Relaxed point defects in Mg3Ti2O7 (Cmc21)

Each is one defect in a periodic cell, named by the atoms that it adds and removes. Nearby atoms may have rearranged, and its site needn't be the most stable one. Unless it was free, the lattice is the bulk crystal's, which may come from another functional.

One interstitial H atom (HMg24O56Ti16, charge +1), loosely relaxed in r2SCAN:
97
Lattice="0 0 10.6324 8.8647 2.5653 5.3162 0 10.2613 5.3162" pbc="T T T"
Mg 3.464 1.281 2.252
O 1.413 2.985 4.366
Mg 3.462 3.815 4.948
O 0.01 0.698 4.958
O 0.004 5.804 5.008
Ti 1.883 1.323 5.219
Ti 6.971 3.839 5.223
Ti 1.901 6.413 5.271
Mg 0.002 9.014 5.534
O 3.665 1.912 5.581
Mg 0.004 3.877 5.564
O 5.214 4.468 5.606
O 3.662 7.044 5.612
O 6.534 2.241 6.334
O 2.351 9.941 6.347
O 2.367 4.804 6.37
O 1.416 2.155 7.029
O 7.507 4.816 7.001
O 1.412 7.282 7.057
Mg 3.465 1.312 7.56
Mg 5.406 3.85 7.569
O 0.007 4.426 7.639
Mg 3.429 6.444 7.595
Mg 5.411 9.004 7.582
O 0.009 9.577 7.613
Ti 1.877 3.786 7.91
Ti 6.891 6.385 7.914
Ti 1.868 8.923 7.91
Mg 0.004 1.222 8.184
Mg 8.861 3.819 8.182
O 3.665 3.207 8.253
O 5.184 5.754 8.258
O 3.651 8.348 8.257
O 5.208 10.9 8.254
O 6.55 2.903 8.975
O 2.335 5.449 9.023
O 6.453 7.993 9.044
O 2.347 10.588 8.991
O 1.441 2.941 9.682
O 7.475 5.547 9.671
O 1.387 8.07 9.699
O 7.493 10.611 9.667
Mg 3.456 3.802 10.235
Mg 3.469 8.947 10.234
Mg 5.42 11.495 10.23
O 0.007 0.697 10.276
Mg 5.405 6.383 10.269
O 0.006 5.709 10.437
Ti 1.911 1.276 10.54
Ti 6.999 3.888 10.533
Ti 1.891 6.437 10.568
Ti 6.97 8.98 10.588
O 3.665 1.908 10.922
O 5.219 4.473 10.89
O 3.657 7.053 10.915
Mg 0.003 9.031 10.859
O 5.211 9.619 10.932
O 6.526 2.233 11.637
O 2.361 9.936 11.648
O 2.422 4.82 11.7
O 6.515 7.367 11.677
H 0.009 5.276 12.099
O 1.369 2.245 12.326
O 7.459 4.721 12.342
O 1.427 7.289 12.38
O 7.461 9.851 12.367
Mg 5.435 3.89 12.87
O 0.006 4.683 12.904
Mg 3.457 6.454 12.907
Mg 5.43 9.019 12.918
O 0.007 9.55 12.939
Ti 1.986 3.818 13.23
Ti 6.998 6.361 13.227
Ti 1.912 8.946 13.188
Ti 7.012 11.494 13.22
Mg 8.86 8.914 13.542
O 3.693 3.19 13.568
O 5.211 5.781 13.565
O 3.679 8.351 13.58
O 5.222 10.928 13.57
Mg 0.006 6.68 13.75
O 6.51 2.874 14.306
O 6.558 8.022 14.326
O 2.371 10.574 14.312
O 2.417 5.43 14.363
O 7.433 5.503 14.992
O 1.388 8.052 14.992
O 7.484 10.634 15.009
Mg 5.409 11.504 15.546
Mg 5.41 6.36 15.558
Mg 3.453 8.924 15.559
Ti 6.982 9.002 15.887
Mg 8.864 6.207 16.176
O 5.209 9.608 16.221
O 6.458 7.383 17.01
O 7.455 9.852 17.687
Ti 6.971 11.507 18.501

One interstitial H atom (HMg24O56Ti16, charge -1), loosely relaxed in r2SCAN:
97
Lattice="0 0 10.6324 8.8647 2.5653 5.3162 0 10.2613 5.3162" pbc="T T T"
O 1.516 2.092 1.884
O 0 4.412 2.295
Mg 0.013 1.278 3.002
O 1.414 2.978 4.405
Mg 3.533 3.832 4.936
O 0.005 5.807 4.953
Ti 1.899 6.431 5.23
Ti 1.921 1.33 5.257
Ti 7.244 3.94 5.335
O 3.681 1.936 5.614
O 5.301 4.462 5.578
O 3.664 7.056 5.584
Mg 0.002 8.847 5.608
O 2.4 4.827 6.348
O 2.297 9.925 6.342
O 6.562 2.234 6.353
O 1.418 2.163 7.042
O 1.381 7.326 7.015
O 7.363 4.652 7.209
Mg 5.415 3.899 7.549
Mg 3.432 1.323 7.623
O 0.005 4.454 7.588
Mg 3.438 6.464 7.578
Mg 5.421 9.033 7.582
Ti 1.891 3.829 7.902
Ti 6.962 6.385 7.912
Ti 1.883 8.976 7.894
Mg 0.001 1.145 8.089
O 3.668 3.231 8.244
Mg 0.002 6.373 8.201
O 3.66 8.36 8.241
O 5.174 5.798 8.26
O 5.196 10.917 8.255
O 6.462 2.875 9.038
O 2.324 5.476 8.988
O 6.486 8 9.01
O 2.384 10.58 9.035
O 1.431 3.01 9.663
O 7.43 5.542 9.732
O 1.423 8.117 9.709
O 7.461 10.618 9.674
O 0 0.387 10.076
Mg 5.407 6.373 10.241
Mg 3.459 8.966 10.226
Mg 5.447 11.56 10.244
O 8.859 3.281 10.312
Mg 3.438 3.763 10.25
Ti 6.973 9.003 10.55
Ti 1.629 1.369 10.646
Ti 6.942 3.875 10.573
Ti 1.881 6.478 10.575
Mg 0.009 3.981 10.81
Mg 0.005 9.038 10.823
O 3.572 1.877 10.886
O 5.179 4.487 10.929
Mg 8.856 6.447 10.865
O 3.666 7.056 10.899
O 5.213 9.634 10.904
H 0.004 2.088 11.09
O 6.461 2.253 11.67
O 2.332 4.778 11.651
O 6.494 7.396 11.665
O 2.379 9.956 11.665
O 7.487 9.894 12.336
O 7.44 4.724 12.366
O 1.444 7.246 12.36
Mg 3.456 1.336 12.866
Mg 5.447 3.905 12.946
Mg 3.444 6.475 12.893
Mg 5.419 9.021 12.892
O 8.863 12.176 13.002
Ti 1.909 3.819 13.239
Ti 6.985 6.397 13.225
Ti 1.891 8.99 13.239
Ti 6.974 11.539 13.222
O 3.696 3.233 13.589
O 5.198 5.811 13.56
O 3.666 8.362 13.561
O 5.199 10.911 13.566
O 6.563 2.865 14.31
O 2.387 5.437 14.321
O 6.536 8.041 14.306
O 2.297 10.567 14.3
O 7.445 5.578 14.981
O 1.416 8.054 14.991
O 7.44 10.684 15.034
Mg 5.425 6.347 15.559
O 8.862 8.434 15.578
Mg 3.417 8.981 15.554
Mg 5.35 11.52 15.556
Ti 6.975 9.053 15.892
O 5.183 9.609 16.222
O 6.525 7.344 16.97
O 7.41 9.807 17.678
O 8.86 12.064 18.14
Ti 6.967 11.556 18.559
Mg 8.86 8.948 18.819

One interstitial H atom (HMg24O56Ti16, charge +1), loosely relaxed in HSE06:
97
Lattice="0 0 10.6324 8.8647 2.5653 5.3162 0 10.2613 5.3162" pbc="T T T"
Mg 3.465 1.279 2.257
O 1.42 2.976 4.359
O 0.01 0.708 4.966
Mg 3.46 3.81 4.956
O 0.004 5.815 5.014
Ti 1.883 1.326 5.209
Ti 6.971 3.839 5.217
Ti 1.903 6.413 5.262
Mg 0.004 9.016 5.526
O 3.654 1.899 5.578
Mg 0.006 3.88 5.552
O 5.224 4.454 5.605
O 3.653 7.031 5.61
O 6.545 2.242 6.343
O 2.356 4.808 6.377
O 2.339 9.941 6.351
O 1.418 2.168 7.024
O 7.503 4.826 7.002
O 1.419 7.295 7.053
Mg 3.464 1.317 7.567
Mg 5.407 3.849 7.577
O 0.007 4.418 7.646
Mg 3.427 6.449 7.605
Mg 5.414 9.01 7.592
O 0.007 9.568 7.622
Ti 1.877 3.783 7.902
Ti 6.892 6.383 7.908
Ti 1.866 8.921 7.902
Mg 0.004 1.221 8.172
O 3.655 3.22 8.249
Mg 8.863 3.818 8.173
O 5.197 5.766 8.253
O 3.641 8.363 8.254
O 5.219 10.915 8.252
O 6.559 2.902 8.985
O 2.322 5.448 9.03
O 2.335 10.589 8.997
O 6.462 7.991 9.054
O 1.448 2.927 9.674
O 7.468 5.539 9.67
O 1.392 8.057 9.696
O 7.487 10.603 9.667
Mg 3.456 3.796 10.242
Mg 3.468 8.94 10.242
Mg 5.419 11.493 10.239
O 0.005 0.705 10.282
Mg 5.409 6.378 10.28
O 0.006 5.712 10.446
Ti 1.909 1.275 10.533
Ti 7.001 3.891 10.524
Ti 1.89 6.436 10.561
Ti 6.969 8.981 10.582
Mg 0.002 3.636 10.838
Mg 0.003 9.031 10.849
O 3.655 1.891 10.918
O 5.23 4.459 10.886
O 3.647 7.037 10.91
O 5.222 9.607 10.929
O 6.534 2.237 11.645
O 2.412 4.82 11.706
O 6.524 7.372 11.687
O 2.351 9.938 11.653
H 0.006 5.272 12.105
O 1.372 2.256 12.323
O 7.455 4.733 12.34
O 1.432 7.303 12.376
O 7.455 9.863 12.365
Mg 5.438 3.895 12.878
O 0.006 4.688 12.904
Mg 3.456 6.459 12.915
Mg 5.43 9.023 12.928
O 0.007 9.543 12.945
Ti 1.985 3.815 13.22
Ti 6.998 6.358 13.22
Ti 1.911 8.943 13.18
Ti 7.012 11.491 13.214
Mg 8.862 8.915 13.529
O 3.68 3.2 13.56
O 5.222 5.795 13.562
O 3.667 8.365 13.576
O 5.233 10.943 13.567
Mg 0.006 6.693 13.748
O 6.517 2.873 14.316
O 6.566 8.02 14.336
O 2.361 10.573 14.32
O 2.407 5.426 14.37
O 7.425 5.49 14.987
O 1.394 8.042 14.99
O 7.478 10.622 15.009
Mg 5.413 6.356 15.566
Mg 3.456 8.921 15.566
Mg 5.413 11.498 15.554
Ti 6.984 9.002 15.881
O 5.223 9.595 16.219
O 6.467 7.384 17.02
O 7.45 9.867 17.684
Ti 6.972 11.506 18.493

One interstitial H atom (HMg24O56Ti16, charge -1), loosely relaxed in HSE06:
97
Lattice="0 0 10.6324 8.8647 2.5653 5.3162 0 10.2613 5.3162" pbc="T T T"
O 1.514 2.107 1.872
O 0.001 4.405 2.302
Mg 0.014 1.276 2.994
O 1.42 2.967 4.401
Mg 3.533 3.827 4.944
O 0.005 5.815 4.958
Ti 1.899 6.433 5.222
Ti 1.92 1.334 5.252
Ti 7.248 3.943 5.33
O 3.671 1.92 5.611
O 5.314 4.447 5.574
O 3.654 7.043 5.581
Mg 0.003 8.84 5.598
O 2.28 9.924 6.348
O 6.577 2.234 6.361
O 2.387 4.827 6.354
O 1.423 2.177 7.039
O 1.387 7.333 7.015
O 7.365 4.665 7.199
Mg 3.429 1.325 7.634
Mg 5.422 3.906 7.554
O 0.005 4.444 7.595
Mg 3.438 6.466 7.586
Mg 5.422 9.038 7.588
Ti 1.892 3.828 7.896
Ti 6.965 6.385 7.906
Ti 1.879 8.972 7.887
Mg 0.002 1.146 8.072
O 3.659 3.247 8.239
Mg 0.004 6.37 8.194
O 3.647 8.375 8.234
O 5.204 10.932 8.249
O 5.189 5.814 8.258
O 6.472 2.873 9.047
O 2.313 5.474 8.997
O 6.498 8.001 9.017
O 2.372 10.579 9.042
O 1.432 2.996 9.659
O 7.425 5.532 9.731
O 1.428 8.106 9.707
O 7.451 10.609 9.671
O -0.001 0.388 10.074
Mg 5.411 6.369 10.25
Mg 3.457 8.962 10.232
O 8.858 3.287 10.316
Mg 3.437 3.754 10.258
Mg 5.45 11.559 10.25
Ti 6.973 9.005 10.544
Ti 1.625 1.372 10.638
Ti 6.943 3.879 10.568
Ti 1.881 6.483 10.57
Mg 0.01 3.984 10.798
Mg 0.004 9.037 10.816
O 3.56 1.862 10.882
O 5.19 4.472 10.926
Mg 8.858 6.448 10.855
O 3.658 7.042 10.897
O 5.223 9.622 10.902
H 0.004 2.082 11.103
O 6.471 2.255 11.676
O 2.322 4.778 11.658
O 6.505 7.397 11.676
O 2.367 9.956 11.67
O 7.481 9.9 12.339
O 7.433 4.736 12.365
O 1.45 7.262 12.357
Mg 3.451 1.343 12.871
Mg 3.443 6.479 12.901
Mg 5.422 9.025 12.902
Mg 5.45 3.905 12.958
O 8.862 12.168 13.008
Ti 1.907 3.819 13.233
Ti 6.985 6.396 13.221
Ti 1.892 8.992 13.232
Ti 6.977 11.536 13.214
O 3.683 3.25 13.585
O 5.209 5.824 13.557
O 3.656 8.375 13.555
O 5.211 10.925 13.56
O 6.577 2.861 14.318
O 2.374 5.438 14.328
O 6.545 8.038 14.319
O 2.282 10.564 14.305
O 7.443 5.563 14.98
O 1.423 8.045 14.986
O 7.435 10.673 15.032
Mg 5.428 6.339 15.569
O 8.863 8.442 15.587
Mg 3.414 8.979 15.56
Mg 5.35 11.516 15.563
Ti 6.977 9.059 15.888
O 5.193 9.595 16.216
O 6.536 7.345 16.979
O 7.404 9.823 17.677
O 8.859 12.058 18.145
Ti 6.964 11.559 18.552
Mg 8.861 8.95 18.806

One interstitial H atom (HMg24O56Ti16, atomic moments summing to 0.9 μB), loosely relaxed in HSE06:
97
Lattice="0 0 10.6324 8.8647 2.5653 5.3162 0 10.2613 5.3162" pbc="T T T"
Mg 3.493 1.312 2.27
Mg 0.082 1.258 2.863
O 1.36 2.914 4.342
Mg 3.487 3.8 4.919
O 0.004 5.806 5.005
Ti 1.863 1.343 5.216
Ti 6.978 3.837 5.223
Ti 1.93 6.403 5.235
Mg 0.075 8.997 5.537
O 3.651 1.882 5.57
Mg 0.044 3.877 5.568
O 5.223 4.466 5.616
O 3.67 7.041 5.618
O 2.329 4.778 6.314
O 2.299 9.908 6.293
O 6.506 2.254 6.385
O 1.417 2.177 6.983
O 1.422 7.32 7.003
O 7.478 4.796 7.066
Mg 3.472 1.331 7.577
Mg 5.429 3.853 7.581
Mg 3.441 6.485 7.6
Mg 5.434 9.011 7.6
Ti 1.886 3.812 7.902
Ti 6.889 6.37 7.921
Ti 1.856 8.925 7.929
Mg 0.086 1.224 8.191
O 3.663 3.239 8.237
Mg 0.091 6.367 8.224
O 3.646 8.392 8.242
O 5.185 5.766 8.273
O 5.22 10.898 8.28
O 2.272 5.476 8.94
O 2.286 10.615 8.936
O 6.505 2.877 9.036
O 6.446 7.984 9.088
O 1.439 2.905 9.598
O 1.382 8.049 9.632
O 7.451 5.546 9.72
O 7.498 10.608 9.703
Mg 3.486 3.772 10.243
Mg 3.491 8.939 10.235
O 8.846 3.237 10.295
Mg 5.432 6.377 10.297
Mg 5.43 11.495 10.251
Ti 7.007 3.881 10.537
Ti 1.881 1.277 10.595
Ti 1.912 6.381 10.594
Ti 6.986 8.98 10.59
Mg 0.081 3.639 10.83
O 3.654 1.867 10.897
O 5.229 4.469 10.912
O 3.664 7.057 10.878
Mg 0.071 8.997 10.86
O 5.233 9.616 10.948
O 2.4 4.859 11.582
O 2.316 9.908 11.599
O 6.485 2.249 11.694
O 6.507 7.382 11.727
O 1.32 2.21 12.194
O 1.416 7.321 12.322
O 7.464 4.715 12.388
O 7.464 9.846 12.411
Mg 5.434 3.884 12.893
Mg 3.479 6.46 12.891
Mg 5.449 9.011 12.933
O 8.851 12.14 12.936
O 8.863 6.994 12.96
Ti 1.946 3.847 13.245
Ti 7.008 6.345 13.234
Ti 1.921 8.972 13.179
Ti 7.011 11.489 13.22
O 3.686 3.2 13.555
O 5.228 5.785 13.573
O 3.67 8.366 13.558
O 5.225 10.922 13.58
Mg 0.037 6.722 13.751
O 2.312 10.576 14.263
O 6.48 2.856 14.359
O 2.439 5.488 14.353
O 6.515 7.998 14.381
O 1.388 8.03 14.94
O 7.433 5.506 15.037
O 7.467 10.637 15.048
O 8.843 3.243 15.58
Mg 5.429 6.363 15.574
Mg 3.47 8.923 15.559
Mg 5.43 11.499 15.559
O 8.849 8.283 15.743
Ti 6.984 9.005 15.878
O 5.217 9.606 16.24
O 6.454 7.39 17.059
H 8.814 7.849 17.425
O 7.442 9.858 17.716
O 8.856 7.258 18.227
O 8.856 12.11 18.261
Ti 6.975 11.512 18.504
